Relaxed structures: Fm-3m RbF(100) on P-43m Cu3TaS4(100)

4 cells of RbF(100) on 2 of Cu3TaS4(100), with [01-1] along [011]; the film is strained by −2.5% and −2.5% in the plane and +1.3% along its normal. The learned potential PET-MAD placed the film on the substrate, for up to three pairs of terminations. DFT then relaxed up to 6 Å on each side of the interface, with the rest of the substrate held and the rest of the film rigid, and the same atoms of each slab alone.

The interface (24 Cu, 28 F, 28 Rb, 32 S and 8 Ta atoms), relaxed in r2SCAN+rVV10:
120
Lattice="5.4481 5.4481 0 -5.4481 5.4481 0 0 0 53.76" pbc="T T F"
Cu 2.723 2.725 6.74
S 1.382 1.383 7.903
S -1.34 4.108 7.898
S 1.344 6.791 7.894
S -1.38 9.514 7.901
Ta -2.722 2.724 9.082
Cu 0.003 2.796 9.232
Cu 2.644 5.447 9.232
Cu -2.652 5.451 9.231
Cu 0 8.092 9.233
Ta 2.726 2.725 9.272
S 4.034 6.858 10.476
S 1.412 9.481 10.477
S 1.392 4.053 10.592
S -1.396 6.84 10.593
Cu 2.724 8.171 11.884
Cu 2.723 2.724 11.962
S 1.391 1.391 13.311
S -1.391 4.057 13.311
S 4.057 4.057 13.311
S 1.391 6.839 13.311
Ta -2.724 2.724 14.644
Cu 0 2.724 14.644
Ta 2.724 2.724 14.644
Cu -2.724 5.448 14.644
Cu 2.724 5.448 14.644
Cu 0 8.172 14.644
S -1.391 1.391 15.977
S -4.057 4.057 15.977
S 1.391 4.057 15.977
S -1.391 6.839 15.977
Cu -2.724 2.724 17.368
Cu 2.724 2.724 17.368
S 1.391 1.391 18.759
S -1.391 4.057 18.759
S 4.057 4.057 18.759
S 1.391 6.839 18.759
Ta -2.724 2.724 20.092
Cu 0 2.724 20.092
Ta 2.724 2.724 20.092
Cu -2.724 5.448 20.092
Cu 2.724 5.448 20.092
Cu 0 8.172 20.092
S -1.391 1.391 21.425
S -4.057 4.057 21.425
S 1.391 4.057 21.425
S -1.391 6.839 21.425
Cu 2.723 8.171 22.782
Cu 2.722 2.722 22.852
S -1.39 4.058 24.149
S 1.383 6.835 24.145
S 1.405 1.406 24.248
S 4.034 4.037 24.248
Cu -0.001 2.781 25.5
Cu 2.654 5.441 25.497
Cu -2.666 5.45 25.5
Cu -0.01 8.107 25.498
Ta 2.719 8.17 25.471
Ta 2.719 2.722 25.64
S 1.338 4.1 26.847
S -1.35 6.79 26.848
S 4.046 6.836 26.831
S 1.386 9.5 26.83
Cu 2.704 8.156 28.056
F 2.689 8.143 29.931
Rb 0.069 2.696 29.97
Rb 2.676 5.318 29.98
Rb -2.761 5.523 29.989
Rb -0.137 8.137 29.974
F 5.405 5.417 30.14
F -0.044 5.415 30.177
F 2.689 2.697 30.252
F -0.066 2.682 32.818
F -2.78 5.392 32.824
F 2.67 5.422 32.823
F -0.035 8.133 32.82
Rb 2.673 2.684 32.94
Rb -0.053 5.407 32.888
Rb 5.392 5.408 32.871
Rb 2.674 8.129 32.852
Rb -0.05 2.676 35.693
F 2.674 2.676 35.693
Rb -2.774 5.4 35.693
F -0.05 5.4 35.693
Rb 2.674 5.4 35.693
F 5.398 5.4 35.693
Rb -0.05 8.124 35.693
F 2.674 8.124 35.693
F -0.05 2.676 38.523
Rb 2.674 2.676 38.523
F -2.774 5.4 38.523
Rb -0.05 5.4 38.523
F 2.674 5.4 38.523
Rb 5.398 5.4 38.523
F -0.05 8.124 38.523
Rb 2.674 8.124 38.523
Rb -0.05 2.676 41.352
F 2.674 2.676 41.352
Rb -2.774 5.4 41.352
F -0.05 5.4 41.352
Rb 2.674 5.4 41.352
F 5.398 5.4 41.352
Rb -0.05 8.124 41.352
F 2.674 8.124 41.352
F -0.046 2.683 44.211
Rb 2.682 2.684 44.177
F -2.77 5.407 44.211
Rb -0.042 5.408 44.177
F 2.678 5.407 44.211
Rb 5.406 5.408 44.177
F -0.046 8.131 44.211
Rb 2.682 8.132 44.177
Rb -0.052 2.677 47.021
F 2.671 2.676 46.957
Rb -2.776 5.401 47.021
F -0.053 5.4 46.957
Rb 2.672 5.401 47.021
F 5.396 5.4 46.957
Rb -0.052 8.125 47.021
F 2.671 8.124 46.957

The strained slab of Fm-3m RbF(100) alone (28 F and 28 Rb atoms), relaxed in r2SCAN+rVV10:
56
Lattice="5.4481 5.4481 0 -5.4481 5.4481 0 0 0 30.24" pbc="T T F"
Rb -0.054 2.672 6.621
Rb -2.778 5.396 6.621
Rb 2.67 5.396 6.621
Rb -0.054 8.12 6.621
F 2.669 2.671 6.685
F -0.055 5.395 6.685
F 5.393 5.395 6.685
F 2.669 8.119 6.685
F -0.055 2.672 9.436
F -2.779 5.396 9.436
F 2.669 5.396 9.436
F -0.055 8.12 9.436
Rb 2.671 2.671 9.467
Rb -0.053 5.396 9.467
Rb 5.395 5.395 9.467
Rb 2.671 8.12 9.467
Rb -0.053 2.671 12.291
F 2.672 2.671 12.291
Rb -2.776 5.395 12.291
F -0.052 5.395 12.291
Rb 2.671 5.395 12.291
F 5.396 5.395 12.291
Rb -0.053 8.119 12.291
F 2.671 8.119 12.291
F -0.053 2.671 15.121
Rb 2.672 2.671 15.121
F -2.776 5.395 15.121
Rb -0.052 5.395 15.121
F 2.671 5.395 15.121
Rb 5.396 5.395 15.121
F -0.053 8.119 15.121
Rb 2.671 8.119 15.121
Rb -0.053 2.671 17.95
F 2.672 2.671 17.95
Rb -2.776 5.395 17.95
F -0.052 5.395 17.95
Rb 2.671 5.395 17.95
F 5.396 5.395 17.95
Rb -0.053 8.119 17.95
F 2.671 8.119 17.95
F -0.049 2.677 20.809
Rb 2.679 2.678 20.775
F -2.773 5.401 20.809
Rb -0.045 5.402 20.775
F 2.675 5.401 20.809
Rb 5.403 5.402 20.775
F -0.049 8.125 20.809
Rb 2.679 8.126 20.775
Rb -0.054 2.671 23.619
F 2.669 2.671 23.555
Rb -2.778 5.395 23.619
F -0.055 5.395 23.555
Rb 2.67 5.395 23.619
F 5.393 5.395 23.555
Rb -0.054 8.119 23.619
F 2.669 8.119 23.555
